Relaxed structures: Im-3m Cr(110) on Fd-3m MgAl2O4(110)

4 cells of Cr(110) on 1 of MgAl2O4(110), with [001] along [1-10]; the film is strained by −3.4% and −3.4% in the plane and +3.8% along its normal. The learned potential PET-MAD placed the film on the substrate, for up to three pairs of terminations. DFT then relaxed up to 6 Å on each side of the interface, with the rest of the substrate held and the rest of the film rigid, and the same atoms of each slab alone.

The strained slab of Im-3m Cr(110) alone (Cr48), relaxed in r2SCAN+rVV10:
48
Lattice="5.7005 0 0 0 8.0617 0 0 0 24" pbc="T T F"
Cr 0.195 1.507 6.729
Cr 3.045 1.507 6.729
Cr 1.62 3.523 6.729
Cr 4.47 3.523 6.729
Cr 0.195 5.538 6.729
Cr 3.045 5.538 6.729
Cr 1.62 7.554 6.729
Cr 4.47 7.554 6.729
Cr 1.62 1.507 8.846
Cr 4.47 1.507 8.846
Cr 0.195 3.523 8.846
Cr 3.045 3.523 8.846
Cr 1.62 5.538 8.846
Cr 4.47 5.538 8.846
Cr 0.195 7.554 8.846
Cr 3.045 7.554 8.846
Cr 0.195 1.507 10.963
Cr 3.045 1.507 10.963
Cr 1.62 3.523 10.963
Cr 4.47 3.523 10.963
Cr 0.195 5.538 10.963
Cr 3.045 5.538 10.963
Cr 1.62 7.553 10.963
Cr 4.47 7.553 10.963
Cr 1.62 1.507 13.082
Cr 4.47 1.507 13.082
Cr 0.195 3.522 13.082
Cr 3.045 3.522 13.082
Cr 1.62 5.538 13.082
Cr 4.47 5.538 13.082
Cr 0.195 7.553 13.082
Cr 3.045 7.553 13.082
Cr 0.195 1.507 15.247
Cr 3.045 1.507 15.247
Cr 1.62 3.522 15.247
Cr 4.47 3.522 15.247
Cr 0.195 5.538 15.247
Cr 3.045 5.538 15.247
Cr 1.62 7.553 15.247
Cr 4.47 7.553 15.247
Cr 1.62 1.507 17.412
Cr 4.47 1.507 17.412
Cr 0.195 3.522 17.412
Cr 3.045 3.522 17.412
Cr 1.62 5.538 17.412
Cr 4.47 5.538 17.412
Cr 0.195 7.553 17.412
Cr 3.045 7.553 17.412
